Relaxed structures: Fm-3m NaBr(110) on Ia-3 Sc2O3(110)

6 cells of NaBr(110) on 2 of Sc2O3(110), with [1-1-1] along [001]; the film is strained by −3.5% and −3.5% in the plane and +2.9% along its normal. The learned potential PET-MAD placed the film on the substrate, for up to three pairs of terminations. DFT then relaxed up to 6 Å on each side of the interface, with the rest of the substrate held and the rest of the film rigid, and the same atoms of each slab alone.

The interface (54 Br, 54 Na, 144 O and 96 Sc atoms), relaxed in r2SCAN+rVV10:
348
Lattice="5.6819 8.0354 0 -11.3638 8.0354 0 0 0 53.76" pbc="T T F"
O -3.457 3.939 7.306
O -6.298 11.974 7.306
O -0.845 1.969 7.387
O -3.686 10.005 7.387
O -5.919 6.439 7.521
O 2.603 6.439 7.521
O -8.202 9.745 7.539
O 0.32 9.745 7.539
Sc 1.154 2.233 7.56
Sc -1.688 10.268 7.56
Sc -1.477 3.997 7.729
Sc -7.118 8.003 7.742
Sc 1.405 8.003 7.742
Sc -4.318 12.033 7.729
O 0.702 4.106 7.868
Sc -4.03 5.791 7.894
O -1.932 6.009 7.889
O -2.139 12.142 7.868
Sc -6.871 13.826 7.894
O -4.773 14.044 7.889
Sc -6.973 10.88 8.899
Sc 1.55 10.88 8.899
O -8.107 7.025 9.134
O 0.416 7.025 9.134
Sc -6.882 5.304 9.209
Sc 1.641 5.304 9.209
O -6.138 8.913 9.193
O 2.385 8.913 9.193
O -10.431 9.222 9.215
O -1.908 9.222 9.215
Sc -1.226 1.265 9.292
Sc -4.067 9.301 9.292
O -4.878 4.728 9.438
O -7.719 12.763 9.438
O -2.062 3.25 9.496
Sc -1.66 7.117 9.542
O -3.774 7.262 9.452
O 4.749 7.262 9.452
O -4.903 11.286 9.496
Sc -4.501 15.153 9.542
O 0.826 4.019 10.699
O -2.015 12.054 10.699
Sc -7.327 8.178 10.836
Sc 1.195 8.178 10.836
O -7.861 10.264 10.773
O 0.662 10.264 10.773
O -2.176 5.679 10.982
O -5.017 13.715 10.982
Sc 1.421 2.01 11.073
Sc -4.273 6.023 11.057
Sc 4.25 6.023 11.057
O -6.356 6.352 11.097
O 2.167 6.352 11.097
Sc -1.42 10.045 11.073
O -0.673 1.783 11.298
Sc -1.213 3.865 11.296
O -3.514 9.818 11.298
Sc -4.054 11.9 11.296
O -9.325 8.019 11.368
O -0.803 8.019 11.368
Sc -6.9 4.879 12.52
Sc 1.623 4.879 12.52
O -3.659 7.308 12.604
O 4.864 7.308 12.604
O -6.5 8.759 12.61
O 2.023 8.759 12.61
O -4.743 4.787 12.678
O -7.584 12.823 12.678
Sc -1.623 6.744 12.768
Sc -7.305 10.762 12.768
Sc 1.218 10.762 12.768
Sc -4.464 14.78 12.768
O 1.902 2.818 12.927
O -2.428 3.15 12.858
O -0.413 5.013 12.932
O -0.939 10.853 12.927
O -5.269 11.186 12.858
O -3.254 13.048 12.932
Sc -1.623 1.148 13.016
Sc -4.464 9.183 13.016
O -9.194 7.935 14.186
O -0.671 7.935 14.186
O -6.621 5.987 14.259
O 1.902 5.987 14.259
Sc -4.464 6.17 14.259
Sc 4.059 6.17 14.259
O -0.413 2.155 14.434
O -3.254 10.191 14.434
Sc -1.421 4.018 14.508
Sc -7.102 8.035 14.508
Sc 1.42 8.035 14.508
Sc -4.261 12.053 14.508
O -2.428 5.88 14.582
O -5.269 13.916 14.582
O -5.011 8.136 14.83
O 3.512 8.136 14.83
Sc -9.741 9.901 14.756
Sc -1.218 9.901 14.756
O -7.584 10.084 14.756
O 0.939 10.084 14.756
Sc -9.741 6.888 15.999
Sc -1.218 6.888 15.999
O -2.428 3.023 16.084
O -4.743 5.217 16.089
O -5.269 11.058 16.084
O -7.584 13.253 16.089
Sc -1.218 1.291 16.248
O -0.413 4.885 16.158
Sc -6.9 5.309 16.248
Sc 1.623 5.309 16.248
Sc -4.059 9.327 16.248
O -3.254 12.921 16.158
O 1.902 3.248 16.337
O -0.939 11.283 16.337
O -7.705 7.311 16.406
O 0.818 7.311 16.406
O -10.546 8.762 16.411
O -2.023 8.762 16.411
Sc -4.464 3.157 16.496
Sc -7.305 11.192 16.496
Sc -1.623 4.161 17.739
O -2.17 6.255 17.739
O -4.864 8.032 17.665
O 3.659 8.032 17.665
Sc -4.464 12.197 17.739
O -5.011 14.29 17.739
O -7.852 9.715 17.914
O 0.671 9.715 17.914
Sc 1.42 2.009 17.987
Sc -4.261 6.027 17.987
Sc 4.261 6.027 17.987
Sc -1.421 10.044 17.987
O -0.671 2.338 18.061
O -3.512 10.374 18.061
O -6.353 5.798 18.236
O 2.17 5.798 18.236
Sc -6.9 7.892 18.236
Sc 1.623 7.892 18.236
O -3.659 4.021 18.309
O -6.5 12.056 18.309
Sc -1.218 0.861 19.479
Sc -4.059 8.896 19.479
O 2.023 3.291 19.563
O -0.818 4.742 19.569
O -10.425 8.805 19.637
O -1.902 8.805 19.637
O -0.818 11.326 19.563
O -3.659 12.777 19.569
Sc -1.623 6.744 19.727
Sc -7.305 10.762 19.727
Sc 1.218 10.762 19.727
Sc -4.464 14.78 19.727
O -8.11 7.168 19.817
O 0.413 7.168 19.817
O -3.78 6.836 19.885
O 4.743 6.836 19.885
O -6.095 9.03 19.891
O 2.428 9.03 19.891
Sc -7.305 5.165 19.975
Sc 1.218 5.165 19.975
O -3.512 3.917 21.145
O -6.353 11.952 21.145
O -0.939 1.969 21.218
Sc 1.218 2.152 21.218
O -3.78 10.005 21.218
Sc -1.623 10.188 21.218
O -6.095 6.173 21.393
O 2.428 6.173 21.393
Sc -1.421 4.018 21.467
Sc -7.102 8.035 21.467
Sc 1.42 8.035 21.467
O -8.11 9.898 21.54
O 0.413 9.898 21.54
Sc -4.261 12.053 21.467
Sc -4.059 5.883 21.715
O -1.902 6.066 21.715
Sc -6.9 13.919 21.715
O -4.743 14.101 21.715
O 0.671 4.119 21.789
O -2.17 12.154 21.789
Sc -4.049 2.888 22.926
Sc -6.91 10.902 22.944
O -8.115 7.042 23.032
O 0.395 7.034 23.032
O -10.433 9.244 23.031
O -1.884 9.201 23.034
O -6.091 8.902 23.11
O 2.433 8.894 23.09
Sc -1.229 1.289 23.185
Sc -6.884 5.308 23.213
Sc 1.632 5.31 23.181
Sc -4.052 9.298 23.155
O -4.873 4.756 23.346
O -3.777 7.268 23.272
O 4.754 7.259 23.293
O -4.862 11.333 23.33
O -2.023 3.298 23.378
Sc -10.155 7.218 23.385
Sc -1.641 7.161 23.434
O -7.698 12.773 23.352
O 0.795 4.027 24.596
O 0.637 10.237 24.589
O -7.895 10.257 24.644
Sc -7.297 8.164 24.7
Sc 1.22 8.154 24.674
O -2.015 12.045 24.715
O -4.935 13.76 24.84
O -2.227 5.692 24.885
Sc 1.397 2.059 24.965
Sc -4.326 6.078 25.02
O -6.378 6.344 25.006
O 2.185 6.358 24.964
Sc -1.41 10.012 24.977
Sc -7.128 14.017 25.009
O -3.496 9.822 25.102
Sc -4.101 11.889 25.103
O -0.689 1.743 25.175
Sc -1.247 3.86 25.291
O -0.826 7.997 25.342
O -9.347 8.097 25.267
Sc 1.583 4.877 26.337
O -4.786 4.694 26.37
O -6.462 8.78 26.446
O 2.049 8.803 26.399
Sc -1.171 12.808 26.43
Sc 1.252 10.768 26.457
O -5.342 11.203 26.461
O -7.677 12.748 26.487
Sc -4.436 14.814 26.455
Sc -1.687 6.671 26.564
O 4.928 7.225 26.557
O -3.655 7.396 26.577
Sc -7.367 10.747 26.565
Sc 3.952 9.058 26.741
Sc -4.59 9.274 26.681
O 1.856 2.866 26.792
O -2.367 3.017 26.818
O -0.409 5.114 26.759
O -0.808 10.703 26.815
O -2.939 13.67 27.06
Na -6.974 13.833 28.382
Na -4.572 6.976 28.722
Na -1.632 3.713 28.852
Br 1.729 6.394 28.867
Na -1.044 9.842 28.897
Na 1.598 3.326 29.026
Na -7.956 6.773 28.995
Br -0.315 0.907 29.139
Br -3.824 10.053 29.109
Br -2.011 6.415 29.337
Br -7.682 9.627 29.294
Br -6.109 4.675 29.371
Br -3.208 2.467 31.13
Br -6.927 13.101 31.231
Na 3.439 7.792 31.284
Na -5.906 10.402 31.39
Br 0.504 3.762 31.501
Br -9.014 6.413 31.49
Na -0.173 6.525 31.465
Br -5.152 7.665 31.534
Na -2.249 11.823 31.546
Na -4.128 5.076 31.591
Na -9.79 9.117 31.558
Br -1.172 9.194 31.613
Br -0.392 0.406 33.538
Na -1.366 3.06 33.534
Na 2.533 4.441 33.499
Br 1.642 7.132 33.54
Na -3.193 8.428 33.546
Na -5.174 13.777 33.55
Br -6.026 4.428 33.639
Br -2.187 5.764 33.572
Na -7.023 7.097 33.583
Br -7.898 9.812 33.569
Na 0.69 9.821 33.581
Br -4.15 11.121 33.573
Br -3.184 2.421 35.721
Br 0.604 3.76 35.721
Na -4.131 5.1 35.721
Br -8.866 6.439 35.721
Na -0.343 6.439 35.721
Br -5.078 7.778 35.721
Na 3.445 7.778 35.721
Na -9.813 9.117 35.721
Br -1.29 9.117 35.721
Na -6.025 10.457 35.721
Na -2.237 11.796 35.721
Br -6.972 13.135 35.721
Br -0.343 0.412 37.862
Na -1.29 3.091 37.862
Br -6.025 4.43 37.862
Na 2.498 4.43 37.862
Br -2.237 5.769 37.862
Na -6.972 7.109 37.862
Br 1.551 7.109 37.862
Na -3.184 8.448 37.862
Br -7.919 9.787 37.862
Na 0.604 9.787 37.862
Br -4.131 11.126 37.862
Na -5.078 13.805 37.862
Br -3.184 2.421 40.004
Br 0.604 3.76 40.004
Na -4.131 5.1 40.004
Br -8.866 6.439 40.004
Na -0.343 6.439 40.004
Br -5.078 7.778 40.004
Na 3.445 7.778 40.004
Na -9.813 9.117 40.004
Br -1.29 9.117 40.004
Na -6.025 10.457 40.004
Na -2.237 11.796 40.004
Br -6.972 13.135 40.004
Na -1.288 3.091 42.102
Na 2.5 4.43 42.102
Na -6.969 7.109 42.102
Na -3.182 8.448 42.102
Na 0.607 9.787 42.102
Na -5.075 13.805 42.102
Br -0.344 0.411 42.165
Br -6.026 4.429 42.165
Br -2.238 5.769 42.165
Br 1.55 7.108 42.165
Br -7.92 9.786 42.165
Br -4.132 11.125 42.165
Br -3.183 2.42 44.234
Br 0.605 3.76 44.234
Br -8.865 6.438 44.234
Br -5.077 7.777 44.234
Br -1.289 9.117 44.234
Br -6.971 13.134 44.234
Na -4.128 5.1 44.383
Na -0.34 6.439 44.383
Na 3.448 7.778 44.383
Na -9.81 9.117 44.383
Na -6.022 10.457 44.383
Na -2.234 11.796 44.383
Na -1.288 3.088 46.245
Na 2.5 4.427 46.245
Na -6.97 7.106 46.245
Na -3.182 8.445 46.245
Na 0.606 9.784 46.245
Na -5.076 13.802 46.245
Br -0.343 0.411 46.498
Br -6.025 4.429 46.498
Br -2.237 5.768 46.498
Br 1.551 7.107 46.498
Br -7.919 9.786 46.498
Br -4.131 11.125 46.498

The strained slab of Fm-3m NaBr(110) alone (54 Br and 54 Na atoms), relaxed in r2SCAN+rVV10:
108
Lattice="5.6819 8.0354 0 -11.3638 8.0354 0 0 0 30.72" pbc="T T F"
Br -0.366 0.408 6.725
Br -6.048 4.425 6.725
Br -2.26 5.765 6.725
Br 1.528 7.104 6.725
Br -7.942 9.782 6.725
Br -4.154 11.122 6.725
Na -1.321 3.084 6.975
Na 2.467 4.423 6.975
Na -7.003 7.102 6.975
Na -3.215 8.441 6.975
Na 0.573 9.78 6.975
Na -5.109 13.798 6.975
Na -4.155 5.097 8.84
Na -0.368 6.436 8.84
Na 3.42 7.775 8.84
Na -9.837 9.114 8.84
Na -6.049 10.454 8.84
Na -2.262 11.793 8.84
Br -3.213 2.416 8.987
Br 0.575 3.755 8.987
Br -8.895 6.434 8.987
Br -5.107 7.773 8.987
Br -1.319 9.112 8.987
Br -7.001 13.13 8.987
Br -0.37 0.409 11.059
Na -1.319 3.088 11.118
Br -6.052 4.427 11.059
Na 2.469 4.427 11.118
Br -2.264 5.766 11.059
Na -7.001 7.106 11.118
Br 1.524 7.105 11.059
Na -3.213 8.445 11.118
Br -7.946 9.784 11.059
Na 0.575 9.784 11.118
Br -4.158 11.123 11.059
Na -5.107 13.802 11.118
Br -3.214 2.421 13.218
Br 0.574 3.76 13.218
Na -4.161 5.099 13.218
Br -8.896 6.439 13.218
Na -0.373 6.439 13.218
Br -5.108 7.778 13.218
Na 3.415 7.778 13.218
Na -9.843 9.117 13.218
Br -1.32 9.117 13.218
Na -6.055 10.456 13.218
Na -2.267 11.796 13.218
Br -7.002 13.135 13.218
Br -0.373 0.412 15.36
Na -1.32 3.09 15.36
Br -6.055 4.43 15.36
Na 2.468 4.43 15.36
Br -2.267 5.769 15.36
Na -7.002 7.108 15.36
Br 1.521 7.108 15.36
Na -3.214 8.447 15.36
Br -7.949 9.787 15.36
Na 0.574 9.787 15.36
Br -4.161 11.126 15.36
Na -5.108 13.804 15.36
Br -3.214 2.421 17.501
Br 0.574 3.76 17.501
Na -4.161 5.099 17.501
Br -8.896 6.439 17.501
Na -0.373 6.439 17.501
Br -5.108 7.778 17.501
Na 3.415 7.778 17.501
Na -9.843 9.117 17.501
Br -1.32 9.117 17.501
Na -6.055 10.456 17.501
Na -2.267 11.796 17.501
Br -7.002 13.135 17.501
Na -1.317 3.091 19.599
Na 2.47 4.43 19.599
Na -6.999 7.108 19.599
Na -3.212 8.447 19.599
Na 0.577 9.787 19.599
Na -5.105 13.804 19.599
Br -0.374 0.411 19.662
Br -6.056 4.429 19.662
Br -2.268 5.768 19.662
Br 1.52 7.107 19.662
Br -7.95 9.786 19.662
Br -4.162 11.125 19.662
Br -3.213 2.42 21.731
Br 0.575 3.759 21.731
Br -8.895 6.438 21.731
Br -5.107 7.777 21.731
Br -1.319 9.116 21.731
Br -7.001 13.134 21.731
Na -4.158 5.099 21.881
Na -0.37 6.439 21.881
Na 3.418 7.778 21.881
Na -9.84 9.117 21.881
Na -6.052 10.456 21.881
Na -2.264 11.795 21.881
Na -1.318 3.087 23.742
Na 2.47 4.427 23.742
Na -7 7.105 23.742
Na -3.212 8.444 23.742
Na 0.576 9.784 23.742
Na -5.106 13.801 23.742
Br -0.373 0.411 23.995
Br -6.055 4.429 23.995
Br -2.267 5.768 23.995
Br 1.521 7.107 23.995
Br -7.949 9.786 23.995
Br -4.161 11.125 23.995

The interface (54 Br, 54 Na, 144 O and 96 Sc atoms), relaxed in r2SCAN+rVV10:
348
Lattice="5.6819 8.0354 0 -11.3638 8.0354 0 0 0 53.76" pbc="T T F"
O 0.885 1.275 7.443
O -8.208 6.831 7.438
O 0.315 6.831 7.438
O -1.956 9.31 7.443
O -6.112 9.026 7.528
O 2.411 9.026 7.528
Sc -3.897 2.942 7.559
O -4.955 4.7 7.601
Sc -6.738 10.978 7.559
O -7.796 12.736 7.601
Sc -1.196 1.28 7.744
Sc -6.881 5.369 7.721
Sc 1.642 5.369 7.721
Sc -4.037 9.315 7.744
O -1.998 3.292 7.756
O -3.697 7.355 7.8
O 4.826 7.355 7.8
O -4.838 11.327 7.756
Sc -10.138 7.319 7.888
Sc -1.615 7.319 7.888
O 0.819 4.048 8.923
Sc -7.284 8.191 8.942
Sc 1.239 8.191 8.942
O -2.022 12.084 8.923
O -7.834 10.309 9.082
O 0.689 10.309 9.082
Sc 1.431 2.044 9.246
O -2.148 5.714 9.232
Sc -4.203 6.022 9.182
Sc -1.41 10.079 9.246
O -4.989 13.749 9.232
Sc -7.044 14.057 9.182
O -6.322 6.366 9.349
O 2.201 6.366 9.349
Sc -1.215 3.912 9.543
Sc -4.056 11.947 9.543
O -0.637 1.825 9.612
O -9.348 8.085 9.602
O -0.825 8.085 9.602
O -3.478 9.86 9.612
Sc -6.876 4.875 10.814
Sc 1.647 4.875 10.814
O -6.51 8.752 10.844
O 2.013 8.752 10.844
O -4.745 4.79 10.931
O -3.662 7.302 10.861
O 4.861 7.302 10.861
O -7.586 12.826 10.931
Sc -1.639 6.75 11.032
Sc -4.48 14.786 11.032
O -2.433 3.157 11.114
Sc -7.302 10.771 11.057
Sc 1.221 10.771 11.057
O -5.274 11.193 11.114
O 1.902 2.85 11.19
O -0.4 5.02 11.189
O -0.94 10.886 11.19
O -3.241 13.055 11.189
Sc -4.477 9.169 11.281
Sc 4.046 9.169 11.281
O -9.194 7.935 12.426
O -0.671 7.935 12.426
O -6.621 5.987 12.5
O 1.902 5.987 12.5
Sc -4.464 6.17 12.5
Sc 4.059 6.17 12.5
O -0.413 2.155 12.674
Sc -1.421 4.018 12.748
Sc -7.102 8.035 12.748
Sc 1.42 8.035 12.748
O -3.254 10.191 12.674
Sc -4.261 12.053 12.748
O -2.428 5.88 12.822
O -5.269 13.916 12.822
Sc -9.741 9.901 12.996
Sc -1.218 9.901 12.996
O -7.584 10.084 12.996
O 0.939 10.084 12.996
O -5.011 8.136 13.07
O 3.512 8.136 13.07
Sc -9.741 6.888 14.239
Sc -1.218 6.888 14.239
O -2.428 3.023 14.324
O -4.743 5.217 14.329
O -5.269 11.058 14.324
O -7.584 13.253 14.329
O -0.413 4.885 14.398
O -3.254 12.921 14.398
Sc -1.218 1.291 14.488
Sc -6.9 5.309 14.488
Sc 1.623 5.309 14.488
Sc -4.059 9.327 14.488
O 1.902 3.248 14.578
O -7.705 7.311 14.646
O 0.818 7.311 14.646
O -0.939 11.283 14.578
Sc -4.464 3.157 14.736
O -10.546 8.762 14.652
O -2.023 8.762 14.652
Sc -7.305 11.192 14.736
O -4.864 8.032 15.905
O 3.659 8.032 15.905
Sc -1.623 4.161 15.979
O -2.17 6.255 15.979
Sc -4.464 12.197 15.979
O -5.011 14.29 15.979
Sc 1.42 2.009 16.227
Sc -4.261 6.027 16.227
Sc 4.261 6.027 16.227
O -7.852 9.715 16.154
O 0.671 9.715 16.154
Sc -1.421 10.044 16.227
O -0.671 2.338 16.301
O -3.512 10.374 16.301
O -3.659 4.021 16.55
O -6.353 5.798 16.476
O 2.17 5.798 16.476
Sc -6.9 7.892 16.476
Sc 1.623 7.892 16.476
O -6.5 12.056 16.55
Sc -1.218 0.861 17.719
Sc -4.059 8.896 17.719
O 2.023 3.291 17.804
O -0.818 4.742 17.809
O -0.818 11.326 17.804
O -3.659 12.777 17.809
O -10.425 8.805 17.877
O -1.902 8.805 17.877
Sc -1.623 6.744 17.967
Sc -7.305 10.762 17.967
Sc 1.218 10.762 17.967
Sc -4.464 14.78 17.967
O -3.78 6.836 18.126
O 4.743 6.836 18.126
O -8.11 7.168 18.057
O 0.413 7.168 18.057
O -6.095 9.03 18.131
O 2.428 9.03 18.131
Sc -7.305 5.165 18.216
Sc 1.218 5.165 18.216
O -3.512 3.917 19.385
O -6.353 11.952 19.385
O -0.939 1.969 19.459
Sc 1.218 2.152 19.459
O -3.78 10.005 19.459
Sc -1.623 10.188 19.459
O -6.095 6.173 19.633
O 2.428 6.173 19.633
Sc -1.421 4.018 19.707
Sc -7.102 8.035 19.707
Sc 1.42 8.035 19.707
Sc -4.261 12.053 19.707
O -8.11 9.898 19.781
O 0.413 9.898 19.781
O 0.671 4.119 20.029
Sc -4.059 5.883 19.955
O -1.902 6.066 19.955
O -2.17 12.154 20.029
Sc -6.9 13.919 19.955
O -4.743 14.101 19.955
Sc -4.059 2.87 21.198
Sc -6.9 10.905 21.198
O -8.11 7.04 21.283
O 0.413 7.04 21.283
O -10.425 9.235 21.288
O -1.902 9.235 21.288
Sc -1.218 1.291 21.447
Sc -6.9 5.309 21.447
Sc 1.623 5.309 21.447
O -6.095 8.903 21.357
O 2.428 8.903 21.357
Sc -4.059 9.327 21.447
O -3.78 7.266 21.537
O 4.743 7.266 21.537
O -2.023 3.294 21.605
O -4.864 4.745 21.61
O -4.864 11.329 21.605
O -7.705 12.78 21.61
Sc -10.146 7.174 21.695
Sc -1.623 7.174 21.695
O 0.809 4.03 22.84
O -2.049 12.054 22.841
Sc -7.329 8.18 22.926
Sc 1.217 8.196 22.896
O -7.853 10.269 22.926
O 0.667 10.279 22.906
O -2.163 5.714 23.117
Sc -9.949 10.031 23.147
O -5.022 13.719 23.139
Sc -4.259 6.025 23.154
O -6.352 6.369 23.219
O 2.188 6.378 23.227
Sc -1.423 10.049 23.156
Sc -7.092 14.073 23.19
Sc -1.188 3.887 23.394
O -3.513 9.798 23.424
Sc -4.059 11.872 23.419
O -0.672 1.797 23.452
O -9.366 8.016 23.504
O -0.809 8.055 23.522
Sc -6.886 4.911 24.645
Sc 1.694 4.922 24.656
O 2.069 8.822 24.669
O -4.745 4.774 24.754
O -3.703 7.285 24.752
O -6.515 8.778 24.757
O -7.566 12.836 24.803
O 4.883 7.352 24.872
Sc -7.314 10.793 24.934
Sc 1.254 10.796 24.917
O 1.872 2.815 25.005
Sc -1.666 6.806 24.971
O -0.883 10.878 25.017
O -5.255 11.125 25.042
Sc -4.484 14.668 25.016
O -2.342 3.188 25.084
O -0.367 5.098 25.05
O -3.26 12.953 25.109
Sc -4.426 9.135 25.247
Sc -1.589 1.224 25.33
O -6.615 6.078 26.227
O 1.987 6.095 26.262
Sc -4.531 6.158 26.329
O -9.178 7.865 26.26
Sc 4.026 6.335 26.435
O -0.792 8.037 26.448
Sc 1.389 8.031 26.392
O -3.155 10.118 26.431
Sc -1.292 4.183 26.507
Sc -7.074 8.011 26.501
O -2.519 5.745 26.57
Sc -9.703 9.705 26.628
Sc -4.202 11.909 26.558
O -5.388 13.59 26.72
O -0.32 2.35 26.84
Sc -1.154 9.996 26.752
O 0.934 10.07 26.838
O 3.328 8.29 26.933
O -7.76 10.126 26.854
O -5.068 8.005 27.008
Na -1.997 7.163 28.27
Na 2.343 9.914 28.684
Na -7.839 11.607 28.728
Br -1.99 11.964 28.653
Na -4.596 14.062 28.834
Br -0.034 5.321 28.905
Br -4.061 4.854 29.039
Br -5.348 10.679 28.999
Na 0.021 2.621 29.161
Br 3.893 6.4 29.279
Na -5.121 7.822 29.287
Br -9.481 8.714 29.349
Br 0.648 9.19 30.945
Br -2.924 7.99 31.04
Na -0.221 12 31.09
Na -2.141 5.195 31.243
Na 1.675 6.496 31.179
Br -1.478 2.389 31.317
Br -6.78 6.698 31.299
Na -3.748 10.772 31.25
Br 2.474 3.764 31.409
Na 5.42 7.837 31.455
Na -7.779 9.268 31.587
Br -4.799 13.344 31.569
Na -1.132 8.581 33.322
Br -4.016 4.563 33.383
Br -0.259 5.903 33.358
Br 3.474 7.22 33.446
Na -4.889 7.254 33.387
Br -5.782 9.943 33.432
Na 2.436 9.864 33.413
Br -1.988 11.257 33.407
Na -6.862 12.591 33.41
Na 0.628 3.204 33.469
Br -9.729 8.592 33.534
Na -2.952 13.969 33.501
Br -1.169 2.552 35.588
Br 2.619 3.891 35.588
Na -2.116 5.231 35.588
Br -6.851 6.57 35.588
Na 1.672 6.57 35.588
Br -3.063 7.909 35.588
Na 5.46 7.909 35.588
Na -7.798 9.248 35.588
Br 0.725 9.248 35.588
Na -4.01 10.588 35.588
Na -0.222 11.927 35.588
Br -4.957 13.266 35.588
Na 0.725 3.222 37.73
Br -4.01 4.561 37.73
Br -0.222 5.9 37.73
Na -4.957 7.239 37.73
Br 3.566 7.239 37.73
Br -9.692 8.579 37.73
Na -1.169 8.579 37.73
Br -5.904 9.918 37.73
Na 2.619 9.918 37.73
Br -2.116 11.257 37.73
Na -6.851 12.596 37.73
Na -3.063 13.936 37.73
Br -1.169 2.552 39.872
Br 2.619 3.891 39.872
Na -2.116 5.231 39.872
Br -6.851 6.57 39.872
Na 1.672 6.57 39.872
Br -3.063 7.909 39.872
Na 5.46 7.909 39.872
Na -7.798 9.248 39.872
Br 0.725 9.248 39.872
Na -4.01 10.588 39.872
Na -0.222 11.927 39.872
Br -4.957 13.266 39.872
Na 0.727 3.222 41.97
Br -4.011 4.56 42.032
Br -0.223 5.899 42.032
Na -4.955 7.239 41.97
Br 3.565 7.238 42.032
Br -9.693 8.578 42.032
Na -1.167 8.579 41.97
Br -5.905 9.917 42.032
Na 2.621 9.918 41.97
Br -2.117 11.256 42.032
Na -6.849 12.596 41.97
Na -3.061 13.936 41.97
Br -1.168 2.551 44.102
Br 2.62 3.89 44.102
Br -6.85 6.569 44.102
Br -3.062 7.908 44.102
Br 0.726 9.247 44.102
Br -4.956 13.265 44.102
Na -2.113 5.23 44.251
Na 1.675 6.57 44.251
Na 5.463 7.909 44.251
Na -7.795 9.248 44.251
Na -4.007 10.587 44.251
Na -0.219 11.927 44.251
Na 0.727 3.219 46.113
Na -4.955 7.236 46.113
Na -1.167 8.576 46.113
Na 2.621 9.915 46.113
Na -6.849 12.593 46.113
Na -3.061 13.932 46.113
Br -4.01 4.56 46.365
Br -0.222 5.899 46.365
Br 3.566 7.238 46.365
Br -9.692 8.578 46.365
Br -5.904 9.917 46.365
Br -2.116 11.256 46.365
